Relaxed surfaces of Nb9As4S8 (P-62m)

Miller indices refer to the conventional cell with roughly a = 5.9 Å, c = 12.9 Å. A slab's termination, or an adsorbate's site, needn't be the most stable one. Unless it was free, the lattice is the bulk crystal's, which may come from another functional.

A (0001) slab (4 As, 9 Nb and 8 S atoms), relaxed in r2SCAN:
21
Lattice="5.8434 0 0 -2.9217 5.0605 0 0 0 24.8814" pbc="T T F"
As 0 0 7.414
S 2.922 1.687 7.555
S 0 3.374 7.555
Nb 1.989 0 9.077
Nb -0.994 1.722 9.077
Nb 1.927 3.338 9.077
As 0 0 10.781
S 2.922 1.687 10.801
S 0 3.374 10.801
Nb 2.013 0 12.441
Nb -1.007 1.744 12.441
Nb 1.915 3.317 12.441
As 0 0 14.1
S 2.922 1.687 14.081
S 0 3.374 14.081
Nb 1.989 0 15.804
Nb -0.994 1.722 15.804
Nb 1.927 3.338 15.804
S 2.922 1.687 17.326
S 0 3.374 17.326
As 0 0 17.467
